Relaxed structures: GaAs/In0.125Ga0.875As0.6875Sb0.3125 on GaAs(001)

Each layer is strained to the substrate's lattice, and an alloy is one quasirandom cell.

A superlattice of the two layers (As42Ga45In3Sb6), relaxed in r2SCAN:
96
Lattice="7.9917 0 0 0 7.9917 0 0 0 35.034" pbc="T T T"
Ga 3.995 7.973 0.618
Ga 3.992 4.016 0.651
Ga 7.989 4.085 0.677
Ga 7.987 7.897 0.677
As 2.001 4.021 2.083
As 5.984 4.023 2.082
As 2.009 7.965 2.071
As 5.978 7.963 2.073
Ga 1.994 1.996 3.474
Ga 5.994 1.996 3.473
Ga 2.012 5.995 3.524
Ga 5.975 5.995 3.525
As 3.994 1.998 4.903
As 7.99 1.997 4.901
As 7.99 5.995 4.921
As 3.993 5.994 4.953
Ga 3.994 0.011 6.347
Ga 7.99 0.004 6.332
Ga 3.994 3.986 6.348
Ga 7.991 3.992 6.333
As 1.991 0.005 7.758
As 5.998 0.005 7.758
As 1.992 3.991 7.763
As 5.997 3.991 7.763
Ga 1.992 1.995 9.185
Ga 5.998 1.995 9.185
Ga 1.993 5.997 9.179
Ga 5.998 5.998 9.178
As -0.001 1.997 10.61
As 3.995 1.988 10.594
As -0.001 5.995 10.611
As 3.996 6.004 10.591
Ga 0 0.003 12.035
Ga 3.996 0 12.032
Ga -0.001 3.992 12.032
Ga 3.997 3.996 11.988
As 2.021 3.991 13.423
As 5.971 3.99 13.426
As 1.999 0.004 13.459
As 5.993 0.005 13.457
Ga 2.021 2.014 14.872
Ga 5.973 2.011 14.875
Ga 2.01 5.976 14.852
Ga 5.985 5.98 14.851
As 0.003 2.084 16.25
As 0.001 5.911 16.235
As 3.995 1.989 16.343
As 3.998 5.995 16.286
Ga 4.004 4.023 17.729
Ga 7.989 4.005 17.747
In 0.011 7.988 17.779
Ga 3.992 7.954 17.756
As 2.014 4.03 19.16
As 5.984 4.017 19.179
As 2.106 7.954 19.299
As 5.893 7.959 19.272
Ga 2.094 2.042 20.571
Ga 5.916 2.011 20.588
Ga 2.019 5.943 20.719
Ga 5.974 5.967 20.696
Sb 0.02 2.006 22.107
As 3.996 2.04 22.065
As 7.98 5.948 22.141
As 4.009 5.957 22.163
Ga 3.975 0.048 23.477
Ga 4.053 3.95 23.58
Ga 0.043 7.891 23.601
Ga 7.93 4.053 23.703
Sb 5.967 0.095 25.109
As 5.946 3.893 25.101
Sb 2.049 0.012 25.229
Sb 2.048 3.996 25.22
In 5.865 5.897 26.704
Ga 5.971 2.092 26.776
Ga 2.152 5.991 26.833
Ga 2.003 2.02 26.891
As 7.955 2.115 28.241
As 4.013 2.018 28.319
Sb 0.064 5.916 28.311
As 3.954 5.987 28.427
Ga 3.998 0.016 29.794
Ga 3.979 3.987 29.813
In 7.969 0.124 29.895
Ga 0.006 3.908 29.904
As 2.028 3.967 31.302
As 5.955 3.988 31.279
As 2.116 0.018 31.353
As 5.855 0.003 31.37
Ga 2.126 2.006 32.745
Ga 5.858 2.018 32.728
Ga 2.013 5.979 32.751
Ga 5.966 5.97 32.763
Sb 7.984 1.995 34.197
As 3.987 5.974 34.217
As 7.989 5.992 34.182
As 3.997 2.017 34.28
